Relaxed structures from a DFT study of CF3 adsorbed on Si(100)-(2×1), with one Cl on each dimer atom

They can include metastable forms and reference structures, such as a clean host or a free molecule. Learned potentials proposed many of the starting structures, and made any amorphous part.

A slab (CCl8F3H16Si56, net moment 1 μB), relaxed in r2SCAN+rVV10 with the first 32 atoms held:
84
Lattice="10.8715 0 0 0 10.8715 0 0 0 28" pbc="T T F"
H 0.805 0.805 5.004
H 6.24 0.804 5
H 1.913 1.913 5.004
H 7.35 1.914 5
H 3.523 3.523 5.004
H 8.958 3.522 5
H 4.63 4.63 5.004
H 10.068 4.632 5
H 0.804 6.24 5
H 6.241 6.241 5.004
H 7.348 7.348 5.004
H 1.914 7.35 5
H 3.522 8.958 5
H 8.959 8.959 5.004
H 4.632 10.068 5
H 10.066 10.066 5.004
Si 0 0 5.927
Si 5.436 0 5.927
Si 2.718 2.718 5.927
Si 8.154 2.718 5.927
Si 0 5.436 5.927
Si 5.436 5.436 5.927
Si 2.718 8.154 5.927
Si 8.154 8.154 5.927
Si 4.077 1.359 7.286
Si 9.513 1.359 7.286
Si 1.359 4.077 7.286
Si 6.795 4.077 7.286
Si 4.077 6.795 7.286
Si 9.513 6.795 7.286
Si 1.359 9.513 7.286
Si 6.795 9.513 7.286
Si 8.136 0.021 8.639
Si 5.451 2.699 8.65
Si 10.848 2.744 8.637
Si 8.185 5.411 8.643
Si 2.693 5.459 8.639
Si 0.027 8.123 8.643
Si 5.416 8.171 8.639
Si 2.741 10.852 8.647
Si 1.34 1.366 9.93
Si 4.066 4.099 9.942
Si 6.805 6.795 9.915
Si 9.515 9.504 9.913
Si 6.806 1.371 10.07
Si 9.534 4.082 10.082
Si 1.357 6.775 10.085
Si 4.068 9.496 10.072
Si 2.737 2.69 11.233
Si 5.454 5.447 11.249
Si 8.168 8.143 11.238
Si 10.869 10.855 11.24
Si 5.437 10.869 11.429
Si 8.175 2.73 11.468
Si 0.01 5.427 11.51
Si 2.711 8.127 11.476
Si 9.59 1.294 12.71
Si 4.021 1.405 12.695
Si 6.758 4.154 12.718
Si 4.152 6.722 12.733
Si 6.858 9.457 12.671
Si 1.285 9.55 12.715
Si 9.439 6.867 12.768
Si 1.161 4.27 13.3
Si 2.262 0.443 13.911
Si 4.995 3.159 13.904
Si 5.928 7.703 13.918
Si 8.621 10.393 13.904
Si 0.523 2.089 14.006
Si 3.34 4.891 13.975
Si 7.606 5.973 13.965
Si 10.335 8.704 13.954
Cl 0.164 5.309 14.873
Cl 5.531 2.526 15.785
Cl 5.477 8.352 15.81
Cl 2.818 10.795 15.818
Cl 8.07 10.87 15.823
C 3.291 5.367 15.873
Cl 7.909 5.517 15.946
Cl 10.769 8.427 15.943
Cl 0.004 2.177 15.996
F 2.696 6.547 16.129
F 4.558 5.461 16.344
F 2.671 4.429 16.617

A slab (CCl8F3H16Si56, net moment 1 μB), relaxed in r2SCAN+rVV10 with the first 32 atoms held:
84
Lattice="10.8715 0 0 0 10.8715 0 0 0 28" pbc="T T F"
H 0.805 0.805 5.004
H 6.24 0.804 5
H 1.913 1.913 5.004
H 7.35 1.914 5
H 3.523 3.523 5.004
H 8.958 3.522 5
H 4.63 4.63 5.004
H 10.068 4.632 5
H 0.804 6.24 5
H 6.241 6.241 5.004
H 7.348 7.348 5.004
H 1.914 7.35 5
H 3.522 8.958 5
H 8.959 8.959 5.004
H 4.632 10.068 5
H 10.066 10.066 5.004
Si 0 0 5.927
Si 5.436 0 5.927
Si 2.718 2.718 5.927
Si 8.154 2.718 5.927
Si 0 5.436 5.927
Si 5.436 5.436 5.927
Si 2.718 8.154 5.927
Si 8.154 8.154 5.927
Si 4.077 1.359 7.286
Si 9.513 1.359 7.286
Si 1.359 4.077 7.286
Si 6.795 4.077 7.286
Si 4.077 6.795 7.286
Si 9.513 6.795 7.286
Si 1.359 9.513 7.286
Si 6.795 9.513 7.286
Si 8.136 0.018 8.646
Si 5.459 2.695 8.639
Si 10.856 2.741 8.637
Si 8.175 5.421 8.64
Si 2.692 5.462 8.647
Si 5.413 8.17 8.637
Si 2.733 10.851 8.641
Si 0.023 8.131 8.653
Si 1.354 1.36 9.926
Si 4.077 4.076 9.915
Si 6.794 6.8 9.925
Si 9.513 9.512 9.937
Si 6.794 1.359 10.073
Si 9.538 4.101 10.06
Si 1.36 6.794 10.099
Si 4.052 9.487 10.061
Si 2.724 2.72 11.239
Si 5.435 5.429 11.235
Si 0.003 0.003 11.261
Si 8.15 8.151 11.261
Si 8.185 2.736 11.427
Si 5.416 10.84 11.429
Si 0.004 5.442 11.508
Si 2.712 8.148 11.51
Si 9.571 1.325 12.71
Si 3.979 1.366 12.674
Si 1.438 3.976 12.737
Si 6.79 4.176 12.671
Si 4.179 6.711 12.736
Si 6.827 9.453 12.711
Si 9.451 6.887 12.769
Si 1.267 9.575 12.77
Si 5.192 2.966 13.832
Si 8.586 10.438 13.902
Si 2.202 0.498 13.966
Si 0.49 2.208 13.96
Si 7.657 5.952 13.964
Si 5.945 7.661 13.959
Si 10.272 8.753 13.973
Si 2.864 5.287 14.078
Cl 1.491 6.686 14.78
Cl 5.96 2.208 15.562
Cl 2.735 0.016 15.891
Cl 10.836 2.751 15.873
C 3.427 4.694 15.884
Cl 8.135 5.417 15.89
Cl 5.397 8.176 15.874
Cl 8.159 10.861 15.866
Cl 10.454 8.568 16.026
F 3.213 3.364 16.057
F 4.747 4.925 16.094
F 2.778 5.305 16.877

A slab (CCl8F3H16Si56, net moment 1 μB), relaxed in r2SCAN+rVV10 with the first 32 atoms held:
84
Lattice="10.8715 0 0 0 10.8715 0 0 0 28" pbc="T T F"
H 0.805 0.805 5.004
H 6.24 0.804 5
H 1.913 1.913 5.004
H 7.35 1.914 5
H 3.523 3.523 5.004
H 8.958 3.522 5
H 4.63 4.63 5.004
H 10.068 4.632 5
H 0.804 6.24 5
H 6.241 6.241 5.004
H 7.348 7.348 5.004
H 1.914 7.35 5
H 3.522 8.958 5
H 8.959 8.959 5.004
H 4.632 10.068 5
H 10.066 10.066 5.004
Si 0 0 5.927
Si 5.436 0 5.927
Si 2.718 2.718 5.927
Si 8.154 2.718 5.927
Si 0 5.436 5.927
Si 5.436 5.436 5.927
Si 2.718 8.154 5.927
Si 8.154 8.154 5.927
Si 4.077 1.359 7.286
Si 9.513 1.359 7.286
Si 1.359 4.077 7.286
Si 6.795 4.077 7.286
Si 4.077 6.795 7.286
Si 9.513 6.795 7.286
Si 1.359 9.513 7.286
Si 6.795 9.513 7.286
Si 8.132 0.022 8.643
Si 5.458 2.696 8.643
Si 10.85 2.74 8.643
Si 8.175 5.414 8.643
Si 2.696 5.458 8.643
Si 0.022 8.132 8.643
Si 5.414 8.176 8.643
Si 2.74 10.85 8.643
Si 1.359 1.359 9.922
Si 4.077 4.077 9.922
Si 6.795 6.795 9.922
Si 9.512 9.513 9.922
Si 6.795 1.359 10.077
Si 9.513 4.077 10.077
Si 1.359 6.795 10.077
Si 4.077 9.513 10.077
Si 0 0 11.244
Si 2.719 2.718 11.243
Si 5.436 5.436 11.244
Si 8.154 8.154 11.245
Si 5.436 0 11.474
Si 8.154 2.718 11.474
Si 0 5.437 11.474
Si 2.718 8.154 11.474
Si 9.577 1.293 12.725
Si 4.011 1.424 12.724
Si 1.425 4.011 12.723
Si 6.73 4.144 12.724
Si 4.143 6.729 12.725
Si 9.447 6.86 12.726
Si 6.86 9.447 12.726
Si 1.293 9.578 12.725
Si 2.213 0.504 13.935
Si 0.503 2.216 13.935
Si 4.933 3.221 13.936
Si 3.221 4.931 13.937
Si 7.65 5.939 13.94
Si 5.939 7.65 13.94
Si 10.368 8.657 13.939
Si 8.657 10.368 13.94
Cl 2.707 0.013 15.873
Cl 0.013 2.712 15.872
Cl 5.441 2.722 15.869
Cl 2.722 5.429 15.871
Cl 8.147 5.441 15.874
Cl 5.44 8.148 15.873
Cl 10.867 8.161 15.874
Cl 8.162 10.866 15.875
C 2.959 2.691 18.258
F 3.644 1.615 18.601
F 1.725 2.636 18.724
F 3.573 3.788 18.659

A slab (CCl8F3H16Si56, net moment 1 μB), relaxed in r2SCAN+rVV10 with the first 32 atoms held:
84
Lattice="10.8715 0 0 0 10.8715 0 0 0 28" pbc="T T F"
H 0.805 0.805 5.004
H 6.24 0.804 5
H 1.913 1.913 5.004
H 7.35 1.914 5
H 3.523 3.523 5.004
H 8.958 3.522 5
H 4.63 4.63 5.004
H 10.068 4.632 5
H 0.804 6.24 5
H 6.241 6.241 5.004
H 7.348 7.348 5.004
H 1.914 7.35 5
H 3.522 8.958 5
H 8.959 8.959 5.004
H 4.632 10.068 5
H 10.066 10.066 5.004
Si 0 0 5.927
Si 5.436 0 5.927
Si 2.718 2.718 5.927
Si 8.154 2.718 5.927
Si 0 5.436 5.927
Si 5.436 5.436 5.927
Si 2.718 8.154 5.927
Si 8.154 8.154 5.927
Si 4.077 1.359 7.286
Si 9.513 1.359 7.286
Si 1.359 4.077 7.286
Si 6.795 4.077 7.286
Si 4.077 6.795 7.286
Si 9.513 6.795 7.286
Si 1.359 9.513 7.286
Si 6.795 9.513 7.286
Si 8.118 0.028 8.647
Si 5.453 2.697 8.648
Si 10.858 2.736 8.638
Si 2.702 5.445 8.639
Si 8.183 5.412 8.645
Si 0.021 8.131 8.642
Si 5.412 8.187 8.634
Si 2.742 10.852 8.648
Si 1.368 1.368 9.93
Si 4.075 4.071 9.938
Si 6.8 6.814 9.899
Si 9.509 9.518 9.912
Si 6.773 1.36 10.098
Si 9.526 4.062 10.076
Si 1.359 6.777 10.061
Si 4.083 9.518 10.084
Si 0.004 0.006 11.234
Si 5.45 5.459 11.215
Si 8.148 8.168 11.235
Si 2.712 2.717 11.281
Si 2.731 8.128 11.445
Si 5.412 0.003 11.525
Si 8.165 2.707 11.473
Si 0.017 5.418 11.476
Si 1.259 9.508 12.629
Si 9.571 1.256 12.73
Si 6.763 4.186 12.674
Si 4.157 6.727 12.711
Si 9.445 6.847 12.683
Si 6.87 9.456 12.745
Si 3.996 1.46 12.793
Si 1.44 4.012 12.775
Si 5.009 3.269 13.901
Si 7.653 5.967 13.924
Si 5.944 7.659 13.927
Si 10.391 8.603 13.9
Si 0.389 2.268 13.993
Si 3.262 4.957 13.978
Si 8.702 10.312 13.964
Si 2.393 1.024 14.513
F 7.261 2.585 15.252
Cl 2.585 10.038 15.404
C 5.919 2.566 15.495
F 5.618 1.267 15.73
Cl 10.426 2.989 15.73
Cl 10.823 7.977 15.811
Cl 2.776 5.647 15.854
Cl 8.07 5.573 15.896
Cl 5.512 8.142 15.88
Cl 8.387 10.646 15.966
Cl 2.845 2.247 16.144
F 5.726 3.241 16.635

A slab (CCl8F3H16Si56, net moment 1 μB), relaxed in r2SCAN+rVV10 with the first 32 atoms held:
84
Lattice="10.8715 0 0 0 10.8715 0 0 0 28" pbc="T T F"
H 0.805 0.805 5.004
H 6.24 0.804 5
H 1.913 1.913 5.004
H 7.35 1.914 5
H 3.523 3.523 5.004
H 8.958 3.522 5
H 4.63 4.63 5.004
H 10.068 4.632 5
H 0.804 6.24 5
H 6.241 6.241 5.004
H 7.348 7.348 5.004
H 1.914 7.35 5
H 3.522 8.958 5
H 8.959 8.959 5.004
H 4.632 10.068 5
H 10.066 10.066 5.004
Si 0 0 5.927
Si 5.436 0 5.927
Si 2.718 2.718 5.927
Si 8.154 2.718 5.927
Si 0 5.436 5.927
Si 5.436 5.436 5.927
Si 2.718 8.154 5.927
Si 8.154 8.154 5.927
Si 4.077 1.359 7.286
Si 9.513 1.359 7.286
Si 1.359 4.077 7.286
Si 6.795 4.077 7.286
Si 4.077 6.795 7.286
Si 9.513 6.795 7.286
Si 1.359 9.513 7.286
Si 6.795 9.513 7.286
Si 8.132 0.022 8.643
Si 5.458 2.697 8.643
Si 10.85 2.74 8.643
Si 8.175 5.414 8.643
Si 2.696 5.458 8.643
Si 0.022 8.132 8.643
Si 5.414 8.176 8.643
Si 2.74 10.85 8.643
Si 1.359 1.359 9.922
Si 4.077 4.077 9.923
Si 6.794 6.795 9.923
Si 9.513 9.513 9.922
Si 6.795 1.36 10.077
Si 9.512 4.077 10.077
Si 1.359 6.795 10.077
Si 4.077 9.513 10.077
Si 0 0 11.244
Si 2.718 2.717 11.243
Si 5.435 5.437 11.246
Si 8.154 8.154 11.244
Si 5.436 0.001 11.473
Si 8.154 2.718 11.474
Si -0.001 5.436 11.473
Si 2.717 8.155 11.474
Si 9.578 1.294 12.725
Si 4.011 1.424 12.725
Si 1.423 4.01 12.722
Si 6.729 4.143 12.725
Si 4.141 6.731 12.726
Si 9.447 6.861 12.725
Si 6.861 9.448 12.723
Si 1.293 9.579 12.724
Si 2.214 0.503 13.938
Si 0.503 2.214 13.938
Si 4.932 3.221 13.938
Si 3.221 4.93 13.934
Si 7.651 5.939 13.938
Si 5.941 7.651 13.935
Si 10.368 8.657 13.939
Si 8.657 10.368 13.938
Cl 2.71 0.003 15.871
Cl 0.006 2.712 15.872
Cl 5.425 2.728 15.874
Cl 2.716 5.416 15.872
Cl 8.144 5.446 15.874
Cl 5.454 8.154 15.873
Cl 10.869 8.161 15.871
Cl 8.159 10.866 15.873
F 2.614 8.271 17.951
C 3.455 7.394 18.47
F 2.814 6.476 19.168
F 4.376 7.995 19.2

A slab (Cl8H16Si56), relaxed in r2SCAN+rVV10 with the first 32 atoms held:
80
Lattice="10.8715 0 0 0 10.8715 0 0 0 28" pbc="T T F"
H 0.805 0.805 5.004
H 6.24 0.804 5
H 1.913 1.913 5.004
H 7.35 1.914 5
H 3.523 3.523 5.004
H 8.958 3.522 5
H 4.63 4.63 5.004
H 10.068 4.632 5
H 0.804 6.24 5
H 6.241 6.241 5.004
H 7.348 7.348 5.004
H 1.914 7.35 5
H 3.522 8.958 5
H 8.959 8.959 5.004
H 4.632 10.068 5
H 10.066 10.066 5.004
Si 0 0 5.927
Si 5.436 0 5.927
Si 2.718 2.718 5.927
Si 8.154 2.718 5.927
Si 0 5.436 5.927
Si 5.436 5.436 5.927
Si 2.718 8.154 5.927
Si 8.154 8.154 5.927
Si 4.077 1.359 7.286
Si 9.513 1.359 7.286
Si 1.359 4.077 7.286
Si 6.795 4.077 7.286
Si 4.077 6.795 7.286
Si 9.513 6.795 7.286
Si 1.359 9.513 7.286
Si 6.795 9.513 7.286
Si 8.143 0.009 8.638
Si 5.497 2.66 8.6
Si 2.695 5.446 8.649
Si 8.187 5.411 8.631
Si 5.402 8.181 8.63
Si 2.701 0.043 8.679
Si 10.843 2.76 8.665
Si 0.02 8.109 8.653
Si 4.168 4.073 9.833
Si 6.841 6.83 9.879
Si 9.536 9.524 9.925
Si 1.375 1.491 10.036
Si 4.018 9.496 10.039
Si 6.787 1.322 10.067
Si 9.486 4.077 10.104
Si 1.307 6.728 10.112
Si 5.496 5.45 11.147
Si 8.154 8.17 11.245
Si 10.868 0.03 11.256
Si 2.897 2.847 11.318
Si 2.646 8.139 11.433
Si 5.411 10.795 11.417
Si 8.118 2.7 11.465
Si 10.776 5.422 11.588
Si 4.019 6.598 12.56
Si 9.48 1.233 12.717
Si 4.035 1.321 12.682
Si 6.682 4.119 12.698
Si 6.733 9.341 12.683
Si 1.226 9.545 12.736
Si 9.351 6.883 12.795
Si 3.094 4.492 13.136
Si 0.864 4.319 13.512
Si 2.199 0.472 13.89
Si 4.883 3.13 13.879
Si 5.748 7.527 13.876
Si 8.474 10.339 13.9
Si 0.368 2.058 14.05
Si 7.525 5.917 13.956
Si 10.253 8.719 13.982
Cl 0.269 5.408 15.172
Cl 2.809 0.013 15.803
Cl 7.84 0.02 15.78
Cl 5.189 8.057 15.785
Cl 5.215 2.956 15.897
Cl 7.855 5.487 15.94
Cl 10.699 8.545 15.985
Cl 10.749 2.077 16.052
